Relaxed structures: Cmc21 ZrGeTe4(010) on P-4m2 AlGaAs2(100) [zincblende (110)]

3 cells of ZrGeTe4(010) on 6 of AlGaAs2(100), with [10-1] along [010]; the film is strained by +1.9% and +0.3% in the plane and −1.0% along its normal. The learned potential PET-MAD placed the film on the substrate, for up to three pairs of terminations. DFT then relaxed up to 6 Å on each side of the interface, with the rest of the substrate held and the rest of the film rigid, and the same atoms of each slab alone.

The interface (36 Al, 72 As, 36 Ga, 18 Ge, 72 Te and 18 Zr atoms), relaxed in r2SCAN+rVV10:
252
Lattice="-11.9877 0 0 -3.9959 -11.3438 0 0 0 61.44" pbc="T T F"
As -13.989 -7.261 6.686
As -9.993 -7.261 6.686
As -5.997 -7.261 6.686
As -9.993 -1.589 6.686
As -5.997 -1.589 6.686
As -2.001 -1.589 6.686
Ga -11.991 -6.09 7.377
Ga -7.995 -6.09 7.377
Ga -3.999 -6.09 7.377
Ga -11.991 -0.418 7.377
Ga -7.995 -0.418 7.377
Ga -3.999 -0.418 7.377
Al -13.986 -8.497 8.817
Al -9.99 -8.497 8.817
Al -5.994 -8.497 8.817
Al -9.99 -2.825 8.817
Al -5.994 -2.825 8.817
Al -1.998 -2.825 8.817
As -11.99 -9.912 8.935
As -7.994 -9.912 8.935
As -3.998 -9.912 8.935
As -11.99 -4.24 8.935
As -7.994 -4.24 8.935
As -3.998 -4.24 8.935
As -13.983 -7.128 10.889
As -9.987 -7.128 10.889
As -5.991 -7.128 10.889
Ga -11.984 -5.69 10.933
Ga -7.988 -5.69 10.933
Ga -3.992 -5.69 10.933
As -9.987 -1.456 10.889
As -5.991 -1.456 10.889
As -1.995 -1.456 10.889
Ga -11.984 -0.018 10.933
Ga -7.988 -0.018 10.933
Ga -3.992 -0.018 10.933
As -11.988 -9.923 12.911
As -7.992 -9.923 12.911
As -3.996 -9.923 12.911
Al -13.986 -8.508 12.911
Al -9.99 -8.508 12.911
Al -5.994 -8.508 12.911
As -11.988 -4.251 12.911
As -7.992 -4.251 12.911
As -3.996 -4.251 12.911
Al -9.99 -2.836 12.911
Al -5.994 -2.836 12.911
Al -1.998 -2.836 12.911
As -13.986 -7.093 14.909
As -9.99 -7.093 14.909
As -5.994 -7.093 14.909
Ga -11.988 -5.672 14.909
Ga -7.992 -5.672 14.909
Ga -3.996 -5.672 14.909
As -9.99 -1.421 14.909
As -5.994 -1.421 14.909
As -1.998 -1.421 14.909
Ga -7.992 0 14.909
Ga -3.996 0 14.909
Ga 0 0 14.909
As -11.988 -9.923 16.907
As -7.992 -9.923 16.907
As -3.996 -9.923 16.907
Al -13.986 -8.508 16.907
Al -9.99 -8.508 16.907
Al -5.994 -8.508 16.907
As -11.988 -4.251 16.907
As -7.992 -4.251 16.907
As -3.996 -4.251 16.907
Al -9.99 -2.836 16.907
Al -5.994 -2.836 16.907
Al -1.998 -2.836 16.907
As -13.986 -7.093 18.905
As -9.99 -7.093 18.905
As -5.994 -7.093 18.905
Ga -11.988 -5.672 18.905
Ga -7.992 -5.672 18.905
Ga -3.996 -5.672 18.905
As -9.99 -1.421 18.905
As -5.994 -1.421 18.905
As -1.998 -1.421 18.905
Ga -7.992 0 18.905
Ga -3.996 0 18.905
Ga 0 0 18.905
As -11.988 -9.923 20.903
As -7.992 -9.923 20.903
As -3.996 -9.923 20.903
Al -13.986 -8.508 20.903
Al -9.99 -8.508 20.903
Al -5.994 -8.508 20.903
As -11.988 -4.251 20.903
As -7.992 -4.251 20.903
As -3.996 -4.251 20.903
Al -9.99 -2.836 20.903
Al -5.994 -2.836 20.903
Al -1.998 -2.836 20.903
As -13.986 -7.093 22.901
As -9.99 -7.093 22.901
As -5.994 -7.093 22.901
Ga -11.988 -5.672 22.901
Ga -7.992 -5.672 22.901
Ga -3.996 -5.672 22.901
As -9.99 -1.421 22.901
As -5.994 -1.421 22.901
As -1.998 -1.421 22.901
Ga -7.992 0 22.901
Ga -3.996 0 22.901
Ga 0 0 22.901
As -12.01 -9.92 24.911
As -8.014 -9.923 24.905
As -4.003 -9.914 24.887
Al -13.992 -8.488 24.896
Al -10.01 -8.49 24.904
Al -6.017 -8.499 24.913
As -11.987 -4.263 24.916
As -7.978 -4.301 24.93
As -4.003 -4.27 24.892
Al -9.965 -2.871 24.87
Al -6.004 -2.846 24.881
Al -2.005 -2.849 24.89
As -6.031 -1.353 26.843
Ga -11.957 -0.062 26.831
As -13.989 -7.052 26.913
As -10.021 -7.058 26.927
Ga -4.038 -5.667 26.918
As -9.962 -1.456 26.871
As -2.017 -1.389 26.866
Ga -12.011 -11.284 26.973
Ga -8.001 -11.292 26.958
As -6.008 -7.117 26.965
Ga -7.999 -5.661 27.018
Ga -12.017 -5.588 27.007
Al -13.898 -8.915 28.449
Al -6.173 -3.158 28.412
Al -9.968 -8.912 28.485
Al -10.062 -3.24 28.51
Al -5.937 -8.91 28.637
Al -2.055 -3.001 28.67
As -3.874 -10.198 28.937
As -4.117 -4.255 28.889
As -7.989 -10.125 29.106
As -11.948 -10.118 29.164
As -12.082 -4.381 29.173
As -8.065 -4.426 29.174
Te -5.184 -8.924 31.394
Te -2.184 -1.617 31.361
Te -3.311 -5.463 31.659
Te -5.785 -4.49 32.642
Te -4.497 -0.763 32.574
Te -7.325 -8.184 32.938
Te -11.068 -0.48 32.999
Te -13.714 -8.076 33.065
Te -12.325 -4.311 33.086
Zr -5.975 -10.836 33.559
Zr -3.246 -3.342 33.614
Zr -4.608 -7.001 33.683
Te -10.466 -9.229 34.669
Te -9.128 -5.424 34.682
Te -7.787 -1.657 34.659
Ge -14.014 -10.122 34.797
Ge -12.669 -6.319 34.829
Ge -11.33 -2.491 34.792
Ge -8.025 -10.108 35.469
Ge -6.697 -6.29 35.485
Ge -5.353 -2.543 35.465
Te -4.477 -9.272 35.595
Te -1.793 -1.647 35.583
Te -3.098 -5.45 35.72
Zr -11.941 -10.824 36.693
Zr -10.61 -7.04 36.694
Zr -9.27 -3.24 36.694
Te -7.735 -8.071 37.221
Te -6.403 -4.29 37.221
Te -5.071 -0.508 37.221
Te -13.219 -8.231 37.556
Te -11.887 -4.45 37.556
Te -10.555 -0.669 37.556
Te -10.958 -9.037 38.871
Te -9.626 -5.256 38.871
Te -8.294 -1.475 38.871
Te -5.625 -10.923 39.453
Te -4.293 -7.141 39.453
Te -2.961 -3.36 39.453
Te -7.895 -10.139 40.769
Te -6.563 -6.357 40.769
Te -5.231 -2.576 40.769
Te -14.39 -9.951 41.101
Te -13.058 -6.17 41.101
Te -11.726 -2.389 41.101
Zr -5.278 -8.921 41.632
Zr -3.946 -5.139 41.632
Zr -2.614 -1.358 41.632
Te -11.124 -11.113 42.719
Te -9.792 -7.332 42.719
Te -8.46 -3.55 42.719
Ge -13.346 -8.203 42.849
Ge -12.014 -4.421 42.849
Ge -10.682 -0.64 42.849
Ge -7.359 -8.217 43.523
Ge -6.027 -4.435 43.523
Ge -4.695 -0.654 43.523
Te -5.129 -11.11 43.656
Te -3.797 -7.329 43.656
Te -2.465 -3.547 43.656
Zr -11.273 -8.92 44.742
Zr -9.941 -5.139 44.742
Zr -8.609 -1.358 44.742
Te -8.401 -9.962 45.27
Te -7.069 -6.18 45.27
Te -5.737 -2.399 45.27
Te -13.885 -10.122 45.605
Te -12.553 -6.341 45.605
Te -11.221 -2.559 45.605
Te -11.624 -10.928 46.92
Te -10.292 -7.147 46.92
Te -8.96 -3.366 46.92
Te -4.959 -9.032 47.502
Te -3.627 -5.251 47.502
Te -2.295 -1.47 47.502
Te -7.229 -8.248 48.818
Te -5.897 -4.467 48.818
Te -4.565 -0.685 48.818
Te -13.724 -8.061 49.15
Te -12.392 -4.28 49.15
Te -11.06 -0.498 49.15
Zr -5.944 -10.811 49.68
Zr -4.612 -7.03 49.68
Zr -3.28 -3.249 49.68
Te -10.456 -9.218 50.722
Te -9.124 -5.437 50.722
Te -7.792 -1.656 50.722
Ge -14.02 -10.081 50.887
Ge -12.688 -6.3 50.887
Ge -11.356 -2.519 50.887
Ge -8.027 -10.08 51.542
Ge -6.695 -6.299 51.542
Ge -5.363 -2.518 51.542
Te -4.46 -9.214 51.702
Te -3.128 -5.433 51.702
Te -1.796 -1.652 51.702
Zr -11.954 -10.814 52.746
Zr -10.622 -7.033 52.746
Zr -9.29 -3.251 52.746
Te -7.714 -8.065 53.29
Te -6.382 -4.284 53.29
Te -5.05 -0.502 53.29
Te -13.22 -8.238 53.658
Te -11.888 -4.456 53.658
Te -10.556 -0.675 53.658
Te -10.901 -9.066 54.857
Te -9.57 -5.285 54.857
Te -8.238 -1.503 54.857

The strained slab of Cmc21 ZrGeTe4(010) alone (18 Ge, 72 Te and 18 Zr atoms), relaxed in r2SCAN+rVV10:
108
Lattice="-11.9877 0 0 -3.9959 -11.3438 0 0 0 38.4" pbc="T T F"
Te -4.948 -9.034 7.489
Te -3.615 -5.253 7.489
Te -2.284 -1.471 7.489
Te -7.247 -8.224 8.714
Te -5.914 -4.443 8.714
Te -4.582 -0.662 8.714
Te -13.754 -8.027 9.074
Te -12.423 -4.246 9.074
Te -11.091 -0.465 9.075
Zr -5.983 -10.794 9.634
Zr -4.651 -7.013 9.634
Zr -3.319 -3.231 9.634
Te -10.489 -9.19 10.684
Te -9.158 -5.409 10.684
Te -7.826 -1.628 10.684
Ge -14.028 -10.056 10.819
Ge -12.696 -6.275 10.819
Ge -11.364 -2.494 10.819
Ge -8.051 -10.065 11.492
Ge -6.719 -6.284 11.492
Ge -5.387 -2.503 11.492
Te -4.482 -9.199 11.649
Te -3.15 -5.418 11.649
Te -1.818 -1.637 11.649
Zr -11.973 -10.786 12.704
Zr -10.641 -7.005 12.704
Zr -9.309 -3.224 12.704
Te -7.766 -8.042 13.231
Te -6.434 -4.261 13.231
Te -5.102 -0.479 13.231
Te -13.25 -8.202 13.567
Te -11.918 -4.421 13.567
Te -10.586 -0.639 13.567
Te -10.989 -9.008 14.881
Te -9.657 -5.227 14.881
Te -8.325 -1.446 14.881
Te -5.656 -10.893 15.463
Te -4.324 -7.112 15.463
Te -2.992 -3.331 15.463
Te -7.926 -10.109 16.779
Te -6.594 -6.328 16.779
Te -5.262 -2.547 16.779
Te -14.421 -9.922 17.112
Te -13.089 -6.141 17.112
Te -11.757 -2.36 17.112
Zr -5.309 -8.891 17.642
Zr -3.978 -5.11 17.642
Zr -2.646 -1.329 17.642
Te -11.155 -11.084 18.73
Te -9.823 -7.302 18.73
Te -8.491 -3.521 18.73
Ge -13.377 -8.173 18.859
Ge -12.045 -4.392 18.859
Ge -10.713 -0.611 18.859
Ge -7.39 -8.187 19.534
Ge -6.058 -4.406 19.534
Ge -4.726 -0.625 19.534
Te -5.16 -11.08 19.666
Te -3.828 -7.299 19.666
Te -2.496 -3.518 19.666
Zr -11.304 -8.891 20.752
Zr -9.972 -5.109 20.752
Zr -8.64 -1.328 20.752
Te -8.432 -9.932 21.28
Te -7.1 -6.151 21.28
Te -5.768 -2.37 21.28
Te -13.916 -10.093 21.616
Te -12.584 -6.311 21.616
Te -11.252 -2.53 21.616
Te -11.655 -10.899 22.93
Te -10.323 -7.117 22.93
Te -8.991 -3.336 22.93
Te -4.99 -9.003 23.512
Te -3.658 -5.221 23.512
Te -2.326 -1.44 23.512
Te -7.26 -8.219 24.828
Te -5.928 -4.437 24.828
Te -4.596 -0.656 24.828
Te -13.755 -8.032 25.161
Te -12.423 -4.25 25.161
Te -11.091 -0.469 25.161
Zr -5.976 -10.782 25.691
Zr -4.644 -7.001 25.691
Zr -3.312 -3.22 25.691
Te -10.487 -9.189 26.733
Te -9.155 -5.408 26.733
Te -7.823 -1.626 26.733
Ge -14.051 -10.052 26.898
Ge -12.719 -6.271 26.898
Ge -11.387 -2.489 26.898
Ge -8.058 -10.051 27.552
Ge -6.726 -6.27 27.552
Ge -5.394 -2.488 27.552
Te -4.491 -9.185 27.712
Te -3.159 -5.404 27.712
Te -1.827 -1.623 27.712
Zr -11.985 -10.785 28.756
Zr -10.653 -7.003 28.756
Zr -9.321 -3.222 28.756
Te -7.745 -8.036 29.301
Te -6.413 -4.254 29.301
Te -5.081 -0.473 29.301
Te -13.251 -8.208 29.668
Te -11.919 -4.427 29.668
Te -10.587 -0.646 29.668
Te -10.933 -9.037 30.868
Te -9.601 -5.255 30.868
Te -8.269 -1.474 30.868

The interface (36 Al, 72 As, 36 Ga, 18 Ge, 72 Te and 18 Zr atoms), relaxed in r2SCAN+rVV10:
252
Lattice="-11.9877 0 0 -3.9959 -11.3438 0 0 0 64" pbc="T T F"
As -11.997 -10.103 7.667
As -8.001 -10.103 7.667
As -4.005 -10.103 7.667
As -11.997 -4.431 7.667
As -8.001 -4.431 7.667
As -4.005 -4.431 7.667
Al -13.994 -8.917 8.324
Al -9.998 -8.917 8.324
Al -6.002 -8.917 8.324
Al -9.998 -3.245 8.324
Al -6.002 -3.245 8.324
Al -2.006 -3.245 8.324
Ga -11.988 -11.322 9.815
Ga -7.992 -11.322 9.815
Ga -3.996 -11.322 9.815
Ga -11.988 -5.65 9.815
Ga -7.992 -5.65 9.815
Ga -3.996 -5.65 9.815
As -13.987 -7.084 9.906
As -9.991 -7.084 9.906
As -5.995 -7.084 9.906
As -9.991 -1.412 9.906
As -5.995 -1.412 9.906
As -1.999 -1.412 9.906
As -11.991 -9.939 11.881
As -7.995 -9.939 11.881
As -3.999 -9.939 11.881
Al -13.988 -8.516 11.906
Al -9.992 -8.516 11.906
Al -5.996 -8.516 11.906
As -11.991 -4.267 11.881
As -7.995 -4.267 11.881
As -3.999 -4.267 11.881
Al -9.992 -2.844 11.906
Al -5.996 -2.844 11.906
Al -2 -2.844 11.906
As -13.986 -7.093 13.892
As -9.99 -7.093 13.892
As -5.994 -7.093 13.892
Ga -11.988 -5.672 13.892
Ga -7.992 -5.672 13.892
Ga -3.996 -5.672 13.892
As -9.99 -1.421 13.892
As -5.994 -1.421 13.892
As -1.998 -1.421 13.892
Ga -7.992 0 13.892
Ga -3.996 0 13.892
Ga 0 0 13.892
As -11.988 -9.923 15.89
As -7.992 -9.923 15.89
As -3.996 -9.923 15.89
Al -13.986 -8.508 15.89
Al -9.99 -8.508 15.89
Al -5.994 -8.508 15.89
As -11.988 -4.251 15.89
As -7.992 -4.251 15.89
As -3.996 -4.251 15.89
Al -9.99 -2.836 15.89
Al -5.994 -2.836 15.89
Al -1.998 -2.836 15.89
As -13.986 -7.093 17.888
As -9.99 -7.093 17.888
As -5.994 -7.093 17.888
Ga -11.988 -5.672 17.888
Ga -7.992 -5.672 17.888
Ga -3.996 -5.672 17.888
As -9.99 -1.421 17.888
As -5.994 -1.421 17.888
As -1.998 -1.421 17.888
Ga -7.992 0 17.888
Ga -3.996 0 17.888
Ga 0 0 17.888
As -11.988 -9.923 19.886
As -7.992 -9.923 19.886
As -3.996 -9.923 19.886
Al -13.986 -8.508 19.886
Al -9.99 -8.508 19.886
Al -5.994 -8.508 19.886
As -11.988 -4.251 19.886
As -7.992 -4.251 19.886
As -3.996 -4.251 19.886
Al -9.99 -2.836 19.886
Al -5.994 -2.836 19.886
Al -1.998 -2.836 19.886
As -13.986 -7.093 21.884
As -9.99 -7.093 21.884
As -5.994 -7.093 21.884
Ga -11.988 -5.672 21.884
Ga -7.992 -5.672 21.884
Ga -3.996 -5.672 21.884
As -9.99 -1.421 21.884
As -5.994 -1.421 21.884
As -1.998 -1.421 21.884
Ga -7.992 0 21.884
Ga -3.996 0 21.884
Ga 0 0 21.884
As -11.988 -9.923 23.882
As -7.992 -9.923 23.882
As -3.996 -9.923 23.882
Al -13.986 -8.508 23.882
Al -9.99 -8.508 23.882
Al -5.994 -8.508 23.882
As -11.988 -4.251 23.882
As -7.992 -4.251 23.882
As -3.996 -4.251 23.882
Al -9.99 -2.836 23.882
Al -5.994 -2.836 23.882
Al -1.998 -2.836 23.882
As -13.986 -7.122 25.912
As -9.997 -7.124 25.907
As -5.994 -7.116 25.896
Ga -11.991 -5.684 25.864
Ga -8.003 -5.697 25.853
Ga -3.991 -5.689 25.855
As -9.98 -1.452 25.913
As -5.991 -1.434 25.887
As -1.988 -1.439 25.908
Ga -11.974 -0.016 25.862
Ga -7.991 -0.008 25.863
Ga -3.988 -0.009 25.867
As -3.988 -4.214 27.835
As -11.986 -9.901 27.866
As -7.986 -9.911 27.876
As -3.98 -9.925 27.87
Al -5.972 -8.507 27.944
As -8.004 -4.255 27.852
As -11.989 -4.234 27.865
Al -6.016 -2.834 27.92
Al -13.981 -8.483 27.991
Al -9.981 -8.488 27.982
Al -9.992 -2.818 27.989
Al -1.993 -2.801 27.98
Ga -11.965 -6.078 29.425
Ga -7.962 -6.082 29.43
Ga -3.933 -6.053 29.38
Ga -12.003 -0.415 29.449
Ga -8.028 -0.414 29.404
Ga -4.024 -0.411 29.446
As -5.918 -7.235 30.042
As -6.043 -1.612 30.035
As -9.967 -7.25 30.121
As -13.962 -7.241 30.131
As -10.005 -1.591 30.137
As -2.017 -1.588 30.137
Te -7.42 -8.052 32.992
Te -5.982 -4.29 32.951
Te -4.55 -0.471 33.043
Te -10.934 -11.046 34.138
Te -8.293 -3.469 34.157
Te -9.679 -7.253 34.291
Te -4.153 -7.059 34.533
Te -2.797 -3.287 34.539
Te -5.466 -10.825 34.553
Zr -7.044 -6.037 35.108
Zr -5.689 -2.267 35.1
Zr -8.368 -9.809 35.165
Te -12.873 -8.221 36.166
Te -11.536 -4.435 36.166
Te -10.203 -0.655 36.161
Ge -4.411 -9.074 36.299
Ge -3.09 -5.311 36.286
Ge -1.75 -1.524 36.289
Ge -10.442 -9.094 36.985
Ge -9.098 -5.309 36.976
Ge -7.767 -1.53 36.972
Te -6.848 -8.21 37.15
Te -5.532 -4.444 37.116
Te -4.194 -0.684 37.139
Zr -14.354 -9.814 38.19
Zr -13.025 -6.033 38.185
Zr -11.689 -2.25 38.187
Te -11.482 -10.849 38.718
Te -10.15 -7.068 38.718
Te -8.818 -3.287 38.718
Te -4.978 -11.01 39.053
Te -3.646 -7.228 39.053
Te -2.314 -3.447 39.053
Te -13.372 -8.034 40.368
Te -12.04 -4.253 40.368
Te -10.708 -0.472 40.368
Te -8.039 -9.92 40.95
Te -6.707 -6.138 40.95
Te -5.375 -2.357 40.95
Te -10.31 -9.136 42.266
Te -8.978 -5.354 42.266
Te -7.646 -1.573 42.266
Te -4.817 -8.949 42.599
Te -3.485 -5.167 42.599
Te -2.153 -1.386 42.599
Zr -7.693 -7.918 43.129
Zr -6.361 -4.136 43.129
Zr -5.029 -0.355 43.129
Te -13.538 -10.11 44.217
Te -12.206 -6.329 44.217
Te -10.874 -2.547 44.217
Ge -5.104 -10.981 44.346
Ge -3.772 -7.2 44.346
Ge -2.441 -3.418 44.346
Ge -11.105 -10.995 45.021
Ge -9.773 -7.214 45.021
Ge -8.441 -3.432 45.021
Te -7.543 -10.107 45.153
Te -6.211 -6.326 45.153
Te -4.879 -2.544 45.153
Zr -13.687 -7.917 46.239
Zr -12.355 -4.136 46.239
Zr -11.023 -0.355 46.239
Te -10.816 -8.959 46.767
Te -9.484 -5.178 46.767
Te -8.152 -1.396 46.767
Te -4.312 -9.119 47.102
Te -2.98 -5.338 47.102
Te -1.648 -1.556 47.102
Te -14.038 -9.925 48.417
Te -12.706 -6.144 48.417
Te -11.374 -2.363 48.417
Te -7.373 -8.029 48.999
Te -6.042 -4.248 48.999
Te -4.71 -0.467 48.999
Te -10.976 -11.026 50.315
Te -9.644 -7.245 50.315
Te -8.312 -3.464 50.315
Te -5.483 -10.839 50.648
Te -4.151 -7.058 50.648
Te -2.819 -3.277 50.648
Zr -8.359 -9.808 51.178
Zr -7.027 -6.027 51.178
Zr -5.695 -2.246 51.178
Te -12.871 -8.215 52.22
Te -11.539 -4.434 52.22
Te -10.207 -0.653 52.22
Ge -4.447 -9.078 52.385
Ge -3.115 -5.297 52.385
Ge -1.783 -1.516 52.385
Ge -10.441 -9.077 53.039
Ge -9.109 -5.296 53.039
Ge -7.777 -1.515 53.039
Te -6.875 -8.212 53.199
Te -5.543 -4.43 53.199
Te -4.211 -0.649 53.199
Zr -14.368 -9.811 54.243
Zr -13.037 -6.03 54.243
Zr -11.705 -2.248 54.243
Te -11.461 -10.843 54.788
Te -10.129 -7.062 54.788
Te -8.797 -3.281 54.788
Te -4.978 -11.016 55.155
Te -3.646 -7.235 55.155
Te -2.314 -3.453 55.155
Te -13.316 -8.063 56.355
Te -11.984 -4.282 56.355
Te -10.652 -0.5 56.355
